Relaxed surfaces of BaRu2O8 (C2/m)

Miller indices refer to the conventional cell with roughly a = 11.2 Å, b = 5.5 Å, c = 6.9 Å, beta = 111.9°. A slab's termination, or an adsorbate's site, needn't be the most stable one. Unless it was free, the lattice is the bulk crystal's, which may come from another functional.

A (010) slab (4 Ba, 32 O and 8 Ru atoms, net moment 8 μB), relaxed in r2SCAN:
44
Lattice="6.7419 0 0 -2.759 10.0455 0 0 0 26.4439" pbc="T T F"
O 1.801 1.535 7.973
O 2.182 8.51 7.973
O 4.495 1.471 9.001
O -0.512 8.574 9.001
Ru 2.882 2.046 9.21
Ru 1.101 7.999 9.21
O 2.832 3.752 9.336
O 1.151 6.294 9.336
Ba 0 0 9.602
O -0.041 3.274 10.425
O 4.023 6.772 10.425
O 2.229 1.296 10.614
O 1.754 8.75 10.614
O 4.191 3.366 11.847
Ba 1.991 5.023 11.764
O -0.208 6.68 11.847
Ru 5.844 2.859 11.871
Ru -1.861 7.186 11.871
O 5.931 1.133 12.026
O -1.948 8.913 12.026
O -0.009 3.667 13.104
O 3.992 6.379 13.104
O 2 1.356 13.34
O 1.982 8.689 13.34
O 2.803 3.89 14.418
O 1.18 6.155 14.418
O 4.542 1.657 14.597
Ru 2.889 2.163 14.573
Ru 1.094 7.882 14.573
O -0.56 8.388 14.597
Ba 0 0 14.68
O -0.238 3.727 15.83
O 4.22 6.318 15.83
O 2.032 1.749 16.019
O 1.951 8.297 16.019
Ba 1.991 5.023 16.842
O 5.902 1.271 17.108
O -1.919 8.775 17.108
Ru 5.851 2.976 17.234
Ru -1.868 7.069 17.234
O 4.238 3.552 17.442
O -0.256 6.494 17.442
O 0.19 3.488 18.471
O 3.792 6.558 18.471
